Relaxed crystal structures

GeOCl2 (Pna21), relaxed in HSE06:
{"group": "Pna2_1", "cell": {"a": 7.498, "b": 13.634, "c": 5.068}, "sites": [["Ge", "4a", 0.1262, 0.0143, 0], ["O", "4a", 0.0741, 0.0081, 0.3352], ["Cl", "4a", 0.2257, 0.1557, 0.9166], ["Cl", "4a", 0.3191, 0.9062, 0.9148]]}

GeOF2 (Pna21), relaxed in HSE06:
{"group": "Pna2_1", "cell": {"a": 5.89, "b": 9.163, "c": 5.181}, "sites": [["Ge", "4a", 0.1511, 0.0274, 0], ["O", "4a", 0.0861, 0.0222, 0.3245], ["F", "4a", 0.2452, 0.1972, 0.9241], ["F", "4a", 0.3715, 0.9135, 0.9362]]}

GeOF2 (Pna21), relaxed in r2SCAN:
{"group": "Pna2_1", "cell": {"a": 5.609, "b": 8.525, "c": 5.06}, "sites": [["Ge", "4a", 0.1617, 0.0279, 0], ["O", "4a", 0.0922, 0.0311, 0.3325], ["F", "4a", 0.2648, 0.2083, 0.9119], ["F", "4a", 0.393, 0.9042, 0.9359]]}

PO2F (Pna21), relaxed in HSE06:
{"group": "Pna2_1", "cell": {"a": 5.415, "b": 9.657, "c": 4.606}, "sites": [["P", "4a", 0.1729, -0.0075, 0], ["O", "4a", 0.0776, 0.0053, 0.3221], ["O", "4a", 0.3591, 0.0914, 0.9183], ["F", "4a", 0.2444, 0.8405, 0.9797]]}

PO2Cl (Pna21), relaxed in HSE06:
{"group": "Pna2_1", "cell": {"a": 5.851, "b": 13.244, "c": 4.562}, "sites": [["P", "4a", 0.1613, 0.9914, 0], ["O", "4a", 0.0764, 0.0007, 0.3296], ["O", "4a", 0.3324, 0.0648, 0.9186], ["Cl", "4a", 0.2467, 0.8481, 0.9612]]}

GeOF2 (Pna21), relaxed in HSE06:
{"group": "Pna2_1", "cell": {"a": 10.649, "b": 5.002, "c": 5.196}, "sites": [["Ge", "4a", 0.0722, 0.1008, 0], ["O", "4a", 0.0512, 0.0244, 0.3207], ["F", "4a", 0.0802, 0.4382, 0.9638], ["F", "4a", 0.2134, 0.9821, 0.901]]}

GeOF2 (P3121), relaxed in HSE06:
{"group": "P3_121", "cell": {"a": 5.149, "c": 8.505}, "sites": [["Ge", "3a", 0.1755, 0, "1/3"], ["O", "3b", 0.0249, 0, "5/6"], ["F", "6c", 0.2195, 0.6942, 0.3286]]}

GeOF2 (C2/c), relaxed in HSE06:
{"group": "C2/c", "cell": {"a": 8.168, "b": 5.081, "c": 5.282, "beta": 126.61}, "sites": [["Ge", "4c", 0.25, 0.25, 0], ["O", "4e", 0, 0.6404, 0.25], ["F", "8f", 0.8106, 0.9454, 0.7538]]}

GeOF2 (Cc), relaxed in HSE06:
{"group": "Cc", "cell": {"a": 8.455, "b": 5.33, "c": 5.176, "beta": 121.66}, "sites": [["Ge", "4a", 0.25, 0.3243, 0], ["O", "4a", 0.2855, 0.406, 0.7101], ["F", "4a", 0.1786, 0.0902, 0.1448], ["F", "4a", -0.0199, 0.6574, 0.201]]}
